Relaxed structures from a DFT study of the reaction SiH2Cl2(g) → SiHCl2* + H* (dissociative adsorption) at two bonded surface atoms (bare Si and bare Si) on otherwise H-covered Si(110)

They can include metastable forms and reference structures, such as a clean host or a free molecule. Learned potentials proposed many of the starting structures, and made any amorphous part.

A slab (Cl2H24Si61), relaxed in r2SCAN+rVV10 with the first 24 atoms held:
87
Lattice="11.5311 0 0 0 10.8716 0 0 0 27.5" pbc="T T F"
H 0 0.499 6
H 3.844 0.499 6
H 7.687 0.499 6
H 1.922 3.578 6
H 5.766 3.578 6
H 9.609 3.578 6
H 0 5.934 6
H 3.844 5.934 6
H 7.687 5.934 6
H 1.922 9.014 6
H 5.766 9.014 6
H 9.609 9.014 6
Si 0 1.359 7.217
Si 3.844 1.359 7.217
Si 7.687 1.359 7.217
Si 1.922 2.718 7.217
Si 5.766 2.718 7.217
Si 9.609 2.718 7.217
Si 0 6.795 7.217
Si 3.844 6.795 7.217
Si 7.687 6.795 7.217
Si 1.922 8.154 7.217
Si 5.766 8.154 7.217
Si 9.609 8.154 7.217
Si -0.001 -0.001 9.129
Si 3.842 0.003 9.138
Si 1.924 4.072 9.13
Si 5.765 4.083 9.126
Si 9.613 4.079 9.131
Si 0.008 5.437 9.133
Si 3.839 5.436 9.128
Si 7.689 5.435 9.13
Si 1.922 9.516 9.131
Si 5.761 9.514 9.131
Si 9.609 9.513 9.128
Si 7.685 10.867 9.122
Si 7.687 1.355 11.036
Si 1.927 2.712 11.047
Si 5.757 2.705 11.036
Si 9.612 2.711 11.044
Si 3.835 6.804 11.038
Si 7.681 6.798 11.046
Si 9.613 8.145 11.04
Si 3.842 1.34 11.081
Si 0.005 1.354 11.05
Si 0.008 6.798 11.054
Si 1.926 8.177 11.064
Si 5.757 8.156 11.052
Si 5.745 4.115 12.948
Si 7.7 10.828 12.924
Si 0.011 0.005 12.978
Si 1.909 4.058 12.97
Si 9.604 4.071 12.962
Si -0.001 5.43 12.967
Si 3.809 5.444 12.951
Si 7.694 5.435 12.964
Si 1.954 9.542 12.995
Si 5.759 9.501 12.983
Si 9.636 9.498 12.958
Si 3.886 0.056 13.065
Si 5.584 2.395 14.517
Si 7.657 1.338 14.822
Si 11.526 1.387 14.881
Si 1.97 2.67 14.858
Si 9.575 2.702 14.869
Si 0.006 6.798 14.877
Si 3.837 6.799 14.869
Si 7.698 6.795 14.875
Si 5.771 8.128 14.897
Si 9.617 8.141 14.874
Si 1.922 8.151 14.89
Si 3.77 1.156 15.202
H 7.587 0.458 16.025
H 11.517 0.505 16.089
H 1.906 3.576 16.051
H 9.527 3.563 16.091
H 5.809 3.782 16.115
H 0.006 5.928 16.092
H 3.815 5.89 16.059
H 7.726 5.901 16.073
H 1.917 8.996 16.122
H 5.773 8.99 16.117
H 9.607 9.02 16.084
Si 5.408 3.705 17.573
H 3.982 3.37 17.692
Cl 6.562 2.272 18.429
Cl 5.795 5.509 18.431

A slab (Cl2H24Si61), relaxed in r2SCAN+rVV10 with the first 24 atoms held:
87
Lattice="11.5311 0 0 0 10.8716 0 0 0 27.5" pbc="T T F"
H 0 0.499 6
H 3.844 0.499 6
H 7.687 0.499 6
H 1.922 3.578 6
H 5.766 3.578 6
H 9.609 3.578 6
H 0 5.934 6
H 3.844 5.934 6
H 7.687 5.934 6
H 1.922 9.014 6
H 5.766 9.014 6
H 9.609 9.014 6
Si 0 1.359 7.217
Si 3.844 1.359 7.217
Si 7.687 1.359 7.217
Si 1.922 2.718 7.217
Si 5.766 2.718 7.217
Si 9.609 2.718 7.217
Si 0 6.795 7.217
Si 3.844 6.795 7.217
Si 7.687 6.795 7.217
Si 1.922 8.154 7.217
Si 5.766 8.154 7.217
Si 9.609 8.154 7.217
Si -0.001 -0.001 9.13
Si 3.843 0.003 9.134
Si 1.924 4.073 9.129
Si 5.766 4.083 9.13
Si 9.612 4.08 9.129
Si 0.007 5.435 9.131
Si 3.84 5.436 9.13
Si 7.689 5.436 9.131
Si 1.922 9.516 9.129
Si 5.761 9.513 9.13
Si 9.608 9.512 9.129
Si 7.684 10.869 9.125
Si 0.005 1.361 11.046
Si 7.687 1.358 11.041
Si 1.928 2.717 11.048
Si 5.757 2.71 11.048
Si 9.611 2.716 11.044
Si 3.835 6.8 11.044
Si 9.613 8.14 11.039
Si 5.759 8.151 11.048
Si 3.842 1.345 11.068
Si 0.008 6.793 11.052
Si 7.68 6.791 11.052
Si 1.924 8.172 11.058
Si 9.643 9.5 12.949
Si 7.705 10.825 12.924
Si 0.012 0.012 12.971
Si 3.885 0.047 13.034
Si 1.912 4.059 12.977
Si 5.739 4.111 12.978
Si 9.604 4.073 12.963
Si 0 5.43 12.971
Si 3.809 5.449 12.967
Si 7.691 5.434 12.979
Si 1.949 9.544 12.98
Si 5.763 9.503 12.969
Si 5.568 2.354 14.507
Si 7.652 1.334 14.822
Si 11.521 1.386 14.88
Si 1.976 2.655 14.855
Si 9.57 2.702 14.867
Si 0.009 6.807 14.873
Si 3.836 6.822 14.874
Si 7.702 6.815 14.877
Si 5.773 8.144 14.888
Si 1.92 8.168 14.881
Si 9.623 8.154 14.868
Si 3.76 1.116 15.175
H 7.58 0.477 16.043
H 11.511 0.5 16.086
H 1.941 3.552 16.059
H 9.528 3.566 16.087
H 0.013 5.941 16.093
H 3.812 5.94 16.08
H 7.742 5.948 16.093
H 1.903 9.018 16.11
H 5.778 9.014 16.103
H 9.619 9.036 16.075
Cl 5.903 3.916 17.095
H 3.703 2.254 17.926
Si 4.297 3.534 18.342
H 3.388 4.688 18.251
Cl 4.994 3.38 20.249
